Relaxed structures: Pmc21 ScAlN2(010) [wurtzite (10-10)] on Pm-3m SrTiO3(110)

4 cells of ScAlN2(010) on 3 of SrTiO3(110), with [100] along [1-11]; the film is strained by +1.7% and −3.1% in the plane and +0.9% along its normal. The learned potential PET-MAD placed the film on the substrate, for up to three pairs of terminations. DFT then relaxed up to 6 Å on each side of the interface, with the rest of the substrate held and the rest of the film rigid, and the same atoms of each slab alone.

The interface (32 Al, 64 N, 63 O, 32 Sc, 21 Sr and 21 Ti atoms), relaxed in r2SCAN+rVV10:
233
Lattice="3.902 5.5182 0 -7.804 5.5182 0 0 0 56" pbc="T T F"
O -5.85 4.438 6.845
O -1.948 4.438 6.845
O 1.954 4.438 6.845
O 0.002 2.602 7.751
O -3.9 8.12 7.751
O 0.002 8.12 7.751
Sr 0.002 0.075 7.927
Ti -1.95 3.034 7.874
Ti 1.952 3.034 7.874
Sr -3.901 5.593 7.927
Sr 0.001 5.593 7.927
Ti -1.95 8.552 7.874
O -5.852 6.721 9.164
O -1.95 6.721 9.164
O 1.952 6.721 9.164
O -1.952 3.964 9.424
O 1.951 3.964 9.424
O -1.952 9.482 9.424
Sr -3.901 2.793 10.697
Sr 0.001 2.793 10.697
O -3.902 5.501 10.659
O 0 5.502 10.659
Ti -5.851 5.583 10.651
Ti -1.949 5.583 10.651
Ti 1.953 5.583 10.651
Sr -3.901 8.312 10.697
O -3.902 11.02 10.659
O -1.951 1.38 12.044
O -5.853 4.139 12.044
O -1.951 4.139 12.044
O 1.951 4.139 12.044
O -5.853 6.898 12.044
O -1.951 6.898 12.044
Sr 0 0 13.423
O -3.902 2.759 13.423
Ti -1.951 2.759 13.423
O 0 2.759 13.423
Ti 1.951 2.759 13.423
Sr -3.902 5.518 13.423
Sr 0 5.518 13.423
O -3.902 8.277 13.423
Ti -1.951 8.277 13.423
O -1.951 1.38 14.803
O -5.853 4.139 14.803
O -1.951 4.139 14.803
O 1.951 4.139 14.803
O -5.853 6.898 14.803
O -1.951 6.898 14.803
O 0 0 16.182
Sr -3.902 2.759 16.182
Sr 0 2.759 16.182
Ti -5.853 5.518 16.182
O -3.902 5.518 16.182
Ti -1.951 5.518 16.182
O 0 5.518 16.182
Ti 1.951 5.518 16.182
Sr -3.902 8.277 16.182
O -1.951 1.38 17.562
O -5.853 4.139 17.562
O -1.951 4.139 17.562
O 1.951 4.139 17.562
O -5.853 6.898 17.562
O -1.951 6.898 17.562
Sr 0 0 18.942
O -3.902 2.759 18.942
Ti -1.951 2.759 18.942
O 0 2.759 18.942
Ti 1.951 2.759 18.942
Sr -3.902 5.518 18.942
Sr 0 5.518 18.942
O -3.902 8.277 18.942
Ti -1.951 8.277 18.942
O -1.99 1.441 20.292
O -1.918 4.185 20.321
O 1.919 4.158 20.32
O -5.787 6.902 20.303
O -1.937 9.636 20.282
O -1.999 6.941 20.44
O -0.012 0.123 21.608
Sr -3.871 2.759 21.622
O -3.873 5.401 21.746
Ti -1.965 5.438 21.682
Ti 1.98 5.514 21.687
Ti -5.824 5.591 21.727
O -0.021 5.635 21.736
Sr -3.982 8.264 21.66
Sr 0.102 2.731 21.813
O -5.758 6.783 23.02
O -2.31 9.579 23.046
O -1.979 1.49 23.058
O -1.803 4.166 23.088
O 2.033 4.297 23.068
O -2.072 6.886 23.553
Sr 0.126 5.351 24.239
Sr 3.842 5.515 24.279
O -3.972 3.232 24.355
Ti -1.853 8.485 24.397
Ti -1.983 2.745 24.497
O -0.025 2.531 24.593
Sr -3.646 5.566 24.849
O 1.319 7.003 25.697
O -3.011 9.118 25.699
O -1.628 4.167 25.876
O -5.52 6.749 25.967
Ti 0.859 2.354 26.217
Sc -2.576 2.759 27.413
N 1.507 3.783 27.382
Sc -4.145 8.016 27.398
N -0.143 1.268 27.463
Sc -6.091 5.286 27.514
Sc -0.689 5.368 27.486
N -2.334 6.672 27.611
N -4.281 3.978 27.668
Al 2.317 5.485 28.369
N 0.769 6.546 28.524
Al -1.562 8.225 28.517
Al -3.505 5.474 28.61
N -3.157 9.33 28.608
Al 0.305 2.772 28.674
N -1.227 3.825 28.7
N -5.015 6.592 28.688
N 2.704 5.215 30.2
N -1.147 7.929 30.303
N 0.791 2.438 30.383
N -3.123 5.199 30.41
Al 0.399 6.836 30.358
Al -5.461 6.868 30.445
Al -3.557 9.634 30.384
Al -1.598 4.106 30.494
Sc -0.519 1.251 31.404
N -2.282 2.503 31.359
Sc -4.438 4.022 31.411
Sc 1.462 4.065 31.409
N -6.217 5.291 31.353
N -0.313 5.291 31.36
Sc -2.454 6.823 31.419
N -4.237 8.089 31.368
N -0.341 1.158 33.546
Sc -2.463 2.655 33.497
N -4.243 3.917 33.546
N 1.61 3.917 33.546
Sc -6.365 5.415 33.497
Sc -0.512 5.415 33.497
N -2.292 6.676 33.546
Sc -4.414 8.174 33.497
Al 0.371 2.719 34.477
Al -3.531 5.478 34.477
Al 2.322 5.478 34.477
Al -1.58 8.237 34.477
N -1.171 3.811 34.589
N -5.073 6.57 34.589
N 0.78 6.57 34.589
N -3.122 9.329 34.589
N 0.781 2.433 36.272
N -3.121 5.192 36.272
N 2.732 5.192 36.272
N -1.17 7.951 36.272
Al -1.58 4.098 36.385
Al -5.482 6.857 36.385
Al 0.371 6.857 36.385
Al -3.531 9.617 36.385
N -2.293 2.54 37.317
N -6.196 5.3 37.317
N -0.343 5.3 37.317
N -4.245 8.059 37.317
Sc -0.509 1.276 37.366
Sc -4.412 4.035 37.366
Sc 1.442 4.035 37.366
Sc -2.461 6.794 37.366
N -0.341 1.158 39.514
Sc -2.463 2.655 39.464
N -4.243 3.917 39.514
N 1.61 3.917 39.514
Sc -6.365 5.415 39.464
Sc -0.512 5.415 39.464
N -2.292 6.676 39.514
Sc -4.414 8.174 39.464
Al 0.371 2.719 40.445
Al -3.531 5.478 40.445
Al 2.322 5.478 40.445
Al -1.58 8.237 40.445
N -1.171 3.811 40.556
N -5.073 6.57 40.556
N 0.78 6.57 40.556
N -3.122 9.329 40.556
N 0.781 2.433 42.24
N -3.121 5.192 42.24
N 2.732 5.192 42.24
N -1.17 7.951 42.24
Al -1.58 4.098 42.352
Al -5.482 6.857 42.352
Al 0.371 6.857 42.352
Al -3.531 9.617 42.352
Sc -0.509 1.276 43.333
N -2.293 2.54 43.285
Sc -4.412 4.035 43.333
Sc 1.442 4.035 43.333
N -6.196 5.3 43.285
N -0.343 5.3 43.285
Sc -2.461 6.794 43.333
N -4.245 8.059 43.285
Sc -2.457 2.659 45.424
Sc -6.359 5.418 45.424
Sc -0.507 5.418 45.424
Sc -4.408 8.178 45.424
N -0.34 1.162 45.472
N -4.242 3.921 45.472
N 1.611 3.921 45.472
N -2.292 6.68 45.472
Al 0.369 2.728 46.381
Al -3.533 5.487 46.381
Al 2.32 5.487 46.381
Al -1.582 8.246 46.381
N -1.171 3.818 46.495
N -5.073 6.577 46.495
N 0.78 6.577 46.495
N -3.122 9.336 46.495
N 0.787 2.433 48.187
N -3.115 5.192 48.187
N 2.738 5.192 48.187
N -1.164 7.951 48.187
Al -1.542 4.08 48.33
Al -5.444 6.839 48.33
Al 0.409 6.839 48.33
Al -3.493 9.598 48.33
Sc -0.531 1.295 49.202
N -2.234 2.5 49.186
Sc -4.433 4.054 49.202
Sc 1.42 4.054 49.202
N -6.136 5.259 49.186
N -0.283 5.259 49.186
Sc -2.482 6.813 49.202
N -4.185 8.018 49.186

The strained slab of Pmc21 ScAlN2(010) [wurtzite (10-10)] alone (32 Al, 64 N and 32 Sc atoms), relaxed in r2SCAN+rVV10:
128
Lattice="3.902 5.5182 0 -7.804 5.5182 0 0 0 35.84" pbc="T T F"
Sc -2.126 2.995 7.12
Sc -6.027 5.754 7.12
Sc -0.174 5.754 7.12
Sc -4.077 8.513 7.12
N 0.081 1.435 7.156
N -3.821 4.194 7.156
N 2.032 4.194 7.156
N -1.87 6.953 7.156
Al 0.765 3.021 8.001
Al -3.137 5.78 8.001
Al 2.716 5.78 8.001
Al -1.186 8.539 8.001
N -0.808 4.133 8.141
N -4.71 6.892 8.141
N 1.143 6.892 8.141
N -2.759 9.651 8.141
N 1.14 2.755 9.832
N -2.762 5.514 9.832
N 3.091 5.514 9.832
N -0.811 8.273 9.832
Al -1.224 4.427 9.952
Al -5.127 7.186 9.952
Al 0.726 7.186 9.952
Al -3.176 9.945 9.952
Sc -0.151 1.599 10.907
N -1.928 2.855 10.861
Sc -4.053 4.358 10.907
Sc 1.8 4.358 10.907
N -5.83 5.614 10.861
N 0.023 5.614 10.861
Sc -2.102 7.117 10.907
N -3.879 8.373 10.861
Sc -2.103 2.974 13.002
Sc -6.005 5.733 13.002
Sc -0.152 5.733 13.002
Sc -4.054 8.492 13.002
N 0.019 1.476 13.051
N -3.883 4.235 13.051
N 1.97 4.235 13.051
N -1.932 6.994 13.051
Al 0.73 3.037 13.982
Al -3.172 5.796 13.982
Al 2.681 5.796 13.982
Al -1.221 8.555 13.982
N -0.811 4.129 14.094
N -4.713 6.888 14.094
N 1.14 6.888 14.094
N -2.762 9.647 14.094
N 1.14 2.751 15.777
N -2.762 5.51 15.777
N 3.091 5.51 15.777
N -0.811 8.27 15.777
Al -1.22 4.417 15.889
Al -5.122 7.176 15.889
Al 0.731 7.176 15.889
Al -3.171 9.935 15.889
N -1.934 2.859 16.822
N -5.836 5.618 16.822
N 0.017 5.618 16.822
N -3.885 8.377 16.822
Sc -0.15 1.594 16.871
Sc -4.052 4.353 16.871
Sc 1.801 4.353 16.871
Sc -2.101 7.112 16.871
N 0.019 1.476 19.018
Sc -2.103 2.974 18.969
N -3.883 4.235 19.018
N 1.97 4.235 19.018
Sc -6.005 5.733 18.969
Sc -0.152 5.733 18.969
N -1.932 6.994 19.018
Sc -4.054 8.492 18.969
Al 0.73 3.037 19.95
Al -3.172 5.796 19.95
Al 2.681 5.796 19.95
Al -1.221 8.555 19.95
N -0.811 4.129 20.061
N -4.713 6.888 20.061
N 1.14 6.888 20.061
N -2.762 9.647 20.061
N 1.14 2.751 21.745
N -2.762 5.51 21.745
N 3.091 5.51 21.745
N -0.811 8.27 21.745
Al -1.22 4.417 21.857
Al -5.122 7.176 21.857
Al 0.731 7.176 21.857
Al -3.171 9.935 21.857
Sc -0.15 1.594 22.838
N -1.934 2.859 22.79
Sc -4.052 4.353 22.838
Sc 1.801 4.353 22.838
N -5.836 5.618 22.79
N 0.017 5.618 22.79
Sc -2.101 7.112 22.838
N -3.885 8.377 22.79
Sc -2.098 2.978 24.929
Sc -6 5.737 24.929
Sc -0.147 5.737 24.929
Sc -4.049 8.496 24.929
N 0.019 1.48 24.976
N -3.883 4.239 24.976
N 1.97 4.239 24.976
N -1.932 6.998 24.976
Al 0.729 3.046 25.886
Al -3.173 5.806 25.886
Al 2.68 5.806 25.886
Al -1.222 8.565 25.886
N -0.811 4.136 26
N -4.713 6.895 26
N 1.14 6.895 26
N -2.762 9.654 26
N 1.146 2.751 27.692
N -2.756 5.51 27.692
N 3.097 5.51 27.692
N -0.805 8.27 27.692
Al -1.182 4.398 27.835
Al -5.084 7.157 27.835
Al 0.769 7.157 27.835
Al -3.133 9.916 27.835
Sc -0.171 1.613 28.707
N -1.875 2.818 28.691
Sc -4.073 4.372 28.707
Sc 1.78 4.372 28.707
N -5.777 5.577 28.691
N 0.076 5.577 28.691
Sc -2.122 7.131 28.707
N -3.826 8.337 28.691
